Relaxed surfaces of ZnAu2Mg3 (P-3m1)

Miller indices refer to the conventional cell with roughly a = 4.6 Å, c = 5.7 Å. A slab's termination, or an adsorbate's site, needn't be the most stable one. Unless it was free, the lattice is the bulk crystal's, which may come from another functional.

A (0001) slab (12 Au, 18 Mg and 6 Zn atoms), relaxed in r2SCAN:
36
Lattice="4.6166 0 0 0 7.9962 0 0 0 31.3291" pbc="T T F"
Mg 0 0.206 7.327
Au 2.308 1.482 8.214
Zn 2.308 4.127 8.165
Au 0 5.475 8.317
Mg 2.308 6.819 8.851
Mg 0 2.816 9.073
Zn 0 0.071 10.119
Mg 2.308 1.626 10.923
Mg 0 5.407 11.046
Au 2.308 6.925 11.585
Au 0 2.788 11.867
Mg 2.308 4.225 12.724
Mg 0 0.097 12.895
Au 2.308 1.566 13.738
Au 0 5.369 14.105
Mg 2.308 6.855 14.446
Mg 0 2.662 14.77
Zn 2.308 4.221 15.523
Zn 0 7.773 15.806
Mg 2.308 1.336 16.559
Mg 0 5.14 16.883
Au 2.308 6.625 17.224
Au 0 2.432 17.591
Mg 2.308 3.901 18.435
Mg 0 7.769 18.605
Au 2.308 1.21 19.463
Au 0 5.07 19.744
Mg 2.308 6.587 20.283
Mg 0 2.373 20.406
Zn 2.308 3.927 21.21
Mg 2.308 1.182 22.256
Mg 0 5.175 22.478
Au 2.308 6.519 23.012
Au 0 2.516 23.115
Zn 0 7.867 23.164
Mg 2.308 3.792 24.002

A (0001) slab (6 Au, 9 Mg and 3 Zn atoms), relaxed in r2SCAN with the first 8 atoms held:
18
Lattice="4.6166 0 0 -2.3083 3.9981 0 0 0 30.1883" pbc="T T F"
Mg 0 0 11.689
Au 2.308 1.333 12.83
Mg 0 2.665 13.455
Zn 0 0 14.524
Mg 2.308 1.333 15.593
Au 0 2.665 16.218
Mg 0 0 17.359
Au 2.308 1.333 18.499
Zn 0 0 7.085
Au 2.308 1.333 7.266
Mg 0 2.665 7.975
Mg 2.308 1.333 9.923
Au 0 2.665 10.699
Mg 0 2.665 19.158
Zn 0 0 20.146
Mg 2.308 1.333 21.277
Au 0 2.665 21.97
Mg 0 0 22.907

A (11-20) slab (10 Au, 15 Mg and 5 Zn atoms), relaxed in r2SCAN:
30
Lattice="5.6697 0 0 0 7.9962 0 0 0 23.5532" pbc="T T F"
Mg 1.3 2.788 6.938
Mg 4.37 5.208 6.938
Mg 2.835 0 7.226
Au 4.178 2.445 7.249
Au 1.491 5.551 7.249
Zn 0 0 7.29
Zn 0 3.998 9.172
Au 1.614 1.416 9.423
Mg 2.835 3.998 9.373
Au 4.056 6.58 9.423
Mg 4.533 1.31 9.603
Mg 1.137 6.686 9.603
Zn 0 0 11.777
Mg 2.835 0 11.777
Mg 0.904 2.702 11.777
Au 3.756 2.746 11.777
Au 1.913 5.25 11.777
Mg 4.766 5.295 11.777
Mg 4.533 1.31 13.951
Mg 1.137 6.686 13.951
Au 1.614 1.416 14.13
Au 4.056 6.58 14.13
Mg 2.835 3.998 14.18
Zn 0 3.998 14.381
Zn 0 0 16.264
Mg 2.835 0 16.328
Au 4.178 2.445 16.304
Au 1.491 5.551 16.304
Mg 1.3 2.788 16.616
Mg 4.37 5.208 16.616

A (10-12) slab (10 Au, 15 Mg and 5 Zn atoms), relaxed in r2SCAN:
30
Lattice="4.6166 0 0 0 9.8023 0 0 0 23.8897" pbc="T T F"
Mg 0 4.854 7.074
Mg 0 1.601 7.268
Mg 0 8.239 7.291
Zn 2.308 6.466 7.375
Au 2.308 9.695 7.365
Au 2.308 3.445 7.571
Au 0 6.429 9.372
Mg 2.308 1.583 9.542
Zn 0 3.357 9.489
Mg 2.308 8.158 9.654
Au 0 0.063 9.767
Mg 2.308 5.002 9.807
Au 2.308 3.151 11.793
Zn 2.308 0.018 11.945
Mg 0 4.919 11.945
Mg 0 8.118 11.891
Mg 0 1.72 11.998
Au 2.308 6.687 12.097
Mg 2.308 4.836 14.083
Au 0 9.776 14.122
Mg 2.308 1.68 14.236
Mg 2.308 8.255 14.347
Zn 0 6.481 14.401
Au 0 3.409 14.517
Au 2.308 6.393 16.319
Au 2.308 0.143 16.525
Zn 2.308 3.373 16.515
Mg 0 1.599 16.599
Mg 0 8.237 16.622
Mg 0 4.984 16.816

A (10-10) slab (16 Au, 24 Mg and 8 Zn atoms), relaxed in r2SCAN with the first 20 atoms held:
48
Lattice="5.6697 0 0 0 9.2332 0 0 0 30.3125" pbc="T T F"
Au 1.694 0 12.491
Mg 4.601 0 12.491
Au 1.694 4.617 12.491
Mg 4.601 4.617 12.491
Mg 1.069 2.308 13.824
Au 3.976 2.308 13.824
Mg 1.069 6.925 13.824
Au 3.976 6.925 13.824
Zn 0 0 15.156
Mg 2.835 0 15.156
Zn 0 4.617 15.156
Mg 2.835 4.617 15.156
Au 1.694 2.308 16.489
Mg 4.601 2.308 16.489
Au 1.694 6.925 16.489
Mg 4.601 6.925 16.489
Mg 1.069 0 17.822
Au 3.976 0 17.822
Mg 1.069 4.617 17.822
Au 3.976 4.617 17.822
Mg 2.678 0 7.241
Zn 5.496 0 7.511
Mg 4.258 2.459 8.285
Mg 4.258 6.774 8.285
Au 1.386 2.061 8.452
Au 1.386 7.173 8.452
Mg 1.42 4.617 9.368
Au 3.914 0 9.835
Au 4.206 4.617 9.88
Mg 0.985 0 10.03
Zn 0.018 2.535 10.9
Zn 0.018 6.699 10.9
Mg 2.833 2.336 11.122
Mg 2.833 6.898 11.122
Mg 2.837 2.281 19.19
Mg 2.837 6.952 19.19
Zn 5.652 2.082 19.412
Zn 5.652 7.151 19.412
Mg 4.685 4.617 20.283
Au 1.463 0 20.433
Au 1.755 4.617 20.478
Mg 4.25 0 20.945
Au 4.284 2.556 21.861
Au 4.284 6.677 21.861
Mg 1.412 2.158 22.028
Mg 1.412 7.076 22.028
Zn 0.173 4.617 22.802
Mg 2.992 4.617 23.071

A (10-13) slab (24 Au, 36 Mg and 12 Zn atoms), relaxed in r2SCAN:
72
Lattice="4.6166 0 0 0 26.5337 0 0 0 24.5718" pbc="T T F"
Mg 0 1.335 7.357
Au 2.308 2.92 7.736
Mg 0 4.505 7.772
Au 0 16.243 7.806
Mg 2.308 17.744 7.801
Zn 2.308 6.174 7.989
Zn 2.308 14.933 8.097
Zn 0 19.371 8.15
Mg 2.308 20.964 8.268
Mg 0 7.685 8.439
Au 2.308 9.103 8.526
Au 0 22.356 8.651
Mg 2.308 24.057 8.658
Mg 0 10.773 8.771
Mg 2.308 0.66 9.232
Au 2.308 12.444 9.16
Au 0 25.657 9.174
Mg 0 13.968 9.337
Zn 0 2.52 9.865
Mg 2.308 4.178 10.137
Mg 0 17.364 10.21
Au 2.308 18.978 10.249
Au 0 5.637 10.372
Mg 2.308 7.287 10.649
Mg 0 20.527 10.754
Au 2.308 22.169 10.911
Mg 2.308 10.388 10.968
Mg 0 23.673 11.132
Au 0 8.868 11.185
Zn 2.308 25.25 11.211
Zn 0 11.989 11.401
Mg 2.308 13.744 11.562
Mg 0 0.355 11.69
Au 2.308 1.916 11.665
Au 0 15.187 11.867
Mg 2.308 16.892 12.151
Mg 0 3.644 12.42
Au 2.308 5.349 12.704
Au 0 18.619 12.907
Mg 2.308 20.181 12.882
Mg 0 6.792 13.009
Zn 2.308 8.547 13.171
Au 2.308 11.668 13.387
Zn 0 21.82 13.36
Mg 2.308 23.396 13.44
Mg 0 10.148 13.604
Au 0 24.901 13.661
Mg 2.308 0.009 13.818
Mg 0 13.249 13.922
Au 2.308 14.899 14.2
Au 0 1.558 14.323
Mg 2.308 3.171 14.362
Mg 0 16.358 14.435
Zn 2.308 18.016 14.707
Mg 2.308 6.568 15.235
Mg 0 19.875 15.34
Au 0 8.092 15.412
Au 2.308 21.413 15.398
Mg 2.308 9.763 15.801
Mg 0 23.012 15.914
Au 2.308 24.713 15.921
Au 0 11.433 16.046
Mg 2.308 12.851 16.133
Mg 0 26.106 16.304
Zn 2.308 1.165 16.422
Zn 0 5.603 16.474
Zn 0 14.361 16.583
Mg 0 2.792 16.771
Au 2.308 4.293 16.766
Mg 2.308 16.031 16.799
Au 0 17.616 16.836
Mg 2.308 19.201 17.214

A (10-11) slab (20 Au, 30 Mg and 10 Zn atoms), relaxed in r2SCAN with the first 30 atoms held:
60
Lattice="7.3116 0 0 -2.915 8.761 0 0 0 30.6571" pbc="T T F"
Au 1.625 0.541 11.629
Au 0.168 4.921 11.629
Mg -0.717 2.194 12.061
Mg -2.174 6.575 12.061
Au 4.253 3.848 12.493
Au 2.795 8.228 12.493
Mg 3.768 1.254 13.222
Mg 2.311 5.634 13.222
Zn 1.482 2.926 13.695
Zn 0.024 7.306 13.695
Mg 0.653 0.217 14.168
Mg -0.805 4.598 14.168
Au 6.022 2.004 14.897
Au 4.564 6.384 14.897
Mg 3.68 3.657 15.329
Mg 2.222 8.038 15.329
Au 2.795 0.93 15.76
Au 1.338 5.311 15.76
Mg 0.853 2.717 16.489
Mg -0.604 7.097 16.489
Zn 0.024 0.008 16.962
Zn -1.433 4.389 16.962
Mg 5.049 1.68 17.435
Mg 3.592 6.06 17.435
Au 3.107 3.466 18.164
Au 1.649 7.847 18.164
Mg 2.222 0.739 18.596
Mg 0.765 5.12 18.596
Au -0.12 2.393 19.028
Au -1.577 6.773 19.028
Zn 4.236 8.532 7.496
Mg 3.673 5.789 7.65
Mg 5.115 1.734 7.773
Au 1.822 7.77 8.388
Au 3.005 3.32 8.472
Mg 2.313 0.573 8.628
Mg 0.7 5.127 8.706
Au 0.155 2.34 8.96
Au -1.627 6.807 9.181
Mg 5.311 4.105 9.85
Mg 3.793 8.658 10.097
Zn 2.959 5.845 10.39
Zn 4.279 1.464 10.486
Mg 2.069 3.147 10.946
Mg 0.658 7.495 10.86
Mg 3.833 8.548 19.711
Mg 5.244 4.2 19.797
Zn 4.538 1.469 20.171
Zn 2.943 5.85 20.267
Mg 2.109 3.037 20.56
Mg 0.591 7.59 20.807
Au 0.217 4.888 21.476
Au 1.351 0.593 21.697
Mg 6.504 2.361 22.029
Mg -2.11 6.568 21.951
Au 2.897 8.375 22.186
Au 4.08 3.925 22.269
Mg 3.702 1.2 22.884
Mg 2.229 5.906 23.007
Zn 1.666 3.163 23.161
